Relaxed crystal structures

Y3Ir7Si4 (C2/m), relaxed in r2SCAN:
{"group": "C2/m", "cell": {"a": 14.998, "b": 4.002, "c": 9.182, "beta": 124.49}, "sites": [["Y", "2a", 0, 0, 0], ["Y", "4i", 0.3273, 0, 0.3308], ["Ir", "2c", 0, 0, 0.5], ["Ir", "4i", 0.1629, 0, 0.4214], ["Ir", "4i", 0.3057, 0, 0.9548], ["Ir", "4i", 0.4953, 0, 0.7258], ["Si", "4i", 0.1139, 0, 0.834], ["Si", "4i", 0.3325, 0, 0.7193]]}

Ir4Al3Si (Im-3m), relaxed in r2SCAN:
{"group": "Im-3m", "cell": {"a": 5.976}, "sites": [["Si", "2a", 0, 0, 0], ["Al", "6b", 0, 0.5, 0.5], ["Ir", "8c", 0.25, 0.25, 0.25]]}

Ir16Be8Si8H (Immm), no spin, relaxed in r2SCAN:
{"group": "Immm", "cell": {"a": 7.999, "b": 8.039, "c": 11.914}, "sites": [["Ir", "4i", 0, 0, 0.146], ["Ir", "4i", 0, 0, 0.3822], ["Ir", "4j", 0.5, 0, 0.1252], ["Ir", "4j", 0.5, 0, 0.3753], ["Ir", "16o", 0.2477, 0.2482, 0.1253], ["Be", "4e", 0.2484, 0, 0], ["Be", "4f", 0.2519, 0.5, 0], ["Be", "8l", 0, 0.2508, 0.2532], ["Si", "4g", 0, 0.2502, 0], ["Si", "4h", 0, 0.251, 0.5], ["Si", "8m", 0.2526, 0, 0.2537], ["H", "2a", 0, 0, 0]]}

ReIrSi2 (Fm-3m), relaxed in r2SCAN:
{"group": "Fm-3m", "cell": {"a": 5.909}, "sites": [["Re", "4a", 0, 0, 0], ["Ir", "4b", 0.5, 0.5, 0.5], ["Si", "8c", 0.25, 0.25, 0.25]]}

Ru4IrSi5 (R-3m), relaxed in r2SCAN:
{"group": "R-3m", "cell": {"a": 4.139, "c": 25.379}, "sites": [["Ir", "3a", 0, 0, 0], ["Ru", "6c", 0, 0, 0.2006], ["Ru", "6c", 0, 0, 0.3994], ["Si", "6c", 0, 0, 0.1015], ["Si", "6c", 0, 0, 0.2986], ["Si", "3b", 0, 0, 0.5]]}

MnIrSi2 (Fm-3m), relaxed in r2SCAN:
{"group": "Fm-3m", "cell": {"a": 5.737}, "sites": [["Mn", "4a", 0, 0, 0], ["Ir", "4b", 0.5, 0.5, 0.5], ["Si", "8c", 0.25, 0.25, 0.25]]}

Ir2ZnSi (Fm-3m), relaxed in r2SCAN:
{"group": "Fm-3m", "cell": {"a": 5.939}, "sites": [["Si", "4a", 0, 0, 0], ["Zn", "4b", 0.5, 0.5, 0.5], ["Ir", "8c", 0.25, 0.25, 0.25]]}

Ru3IrSi4 (R3), relaxed in r2SCAN:
{"group": "R3", "cell": {"a": 6.672, "c": 8.197}, "sites": [["Ir", "3a", 0, 0, 0.135], ["Ru", "9b", 0.3387, 0.4178, 0.2965], ["Si", "3a", 0, 0, 0.8407], ["Si", "9b", 0.953, 0.2255, 0.3969]]}

Re4Ru12Si16H (R3), no spin, relaxed in r2SCAN:
{"group": "R3", "cell": {"a": 13.409, "c": 8.178}, "sites": [["Re", "3a", 0, 0, 0.135], ["Re", "9b", 0.5004, 0.0022, 0.1324], ["Ru", "9b", 0.8302, 0.7901, 0.2931], ["Ru", "9b", 0.3327, 0.7913, 0.2925], ["Ru", "9b", 0.8295, 0.2897, 0.2932], ["Ru", "9b", 0.3303, 0.2906, 0.2926], ["Si", "3a", 0, 0, 0.843], ["Si", "9b", 0.5003, 0.0009, 0.8384], ["Si", "9b", 0.524, 0.8892, 0.3904], ["Si", "9b", 0.0256, 0.8834, 0.3805], ["Si", "9b", 0.5235, 0.3883, 0.3891], ["Si", "9b", 0.0219, 0.388, 0.3909], ["H", "3a", 0, 0, 0.5353]]}

ReRu3Si4 (R3), no spin, relaxed in r2SCAN:
{"group": "R3", "cell": {"a": 6.683, "c": 8.164}, "sites": [["Re", "3a", 0, 0, 0.135], ["Ru", "9b", 0.3408, 0.4195, 0.2938], ["Si", "3a", 0, 0, 0.8404], ["Si", "9b", 0.9547, 0.2241, 0.3912]]}

Ir2BeSi (P4/mmm), relaxed in r2SCAN:
{"group": "P4/mmm", "cell": {"a": 2.886, "c": 5.694}, "sites": [["Ir", "2g", 0, 0, 0.2478], ["Be", "1c", 0.5, 0.5, 0], ["Si", "1d", 0.5, 0.5, 0.5]]}

Ir16Be8Al8H (Fmm2), no spin, relaxed in r2SCAN:
{"group": "Fmm2", "cell": {"a": 11.622, "b": 11.595, "c": 11.593}, "sites": [["Ir", "8c", 0, 0.1193, 0], ["Ir", "8c", 0, 0.1182, 0.2501], ["Ir", "8c", 0, 0.1182, 0.5], ["Ir", "8c", 0, 0.118, 0.7503], ["Ir", "16e", 0.2502, 0.1188, -0.0004], ["Ir", "16e", 0.2505, 0.1189, 0.251], ["Be", "8d", 0.1424, 0, 0.127], ["Be", "8d", 0.1255, 0, 0.3757], ["Be", "8d", 0.1258, 0, 0.625], ["Be", "8d", 0.1259, 0, 0.8742], ["Al", "16e", 0.1255, 0.2507, 0.1254], ["Al", "16e", 0.1244, 0.2495, 0.3749], ["H", "4a", 0, 0, 0.1039]]}

Ir2BeAl (P4/mmm), no spin, relaxed in r2SCAN:
{"group": "P4/mmm", "cell": {"a": 2.894, "c": 5.79}, "sites": [["Ir", "2g", 0, 0, 0.236], ["Be", "1c", 0.5, 0.5, 0], ["Al", "1d", 0.5, 0.5, 0.5]]}

Ir2BeSi (P21), relaxed in r2SCAN:
{"group": "P2_1", "cell": {"a": 4.638, "b": 4.652, "c": 4.597, "beta": 89.94}, "sites": [["Ir", "2a", 0.1349, 0.14, 0.8847], ["Ir", "2a", 0.6337, 0.3673, 0.6168], ["Si", "2a", 0.8325, 0.8436, 0.6022], ["Be", "2a", 0.3451, 0.6645, 0.9163]]}
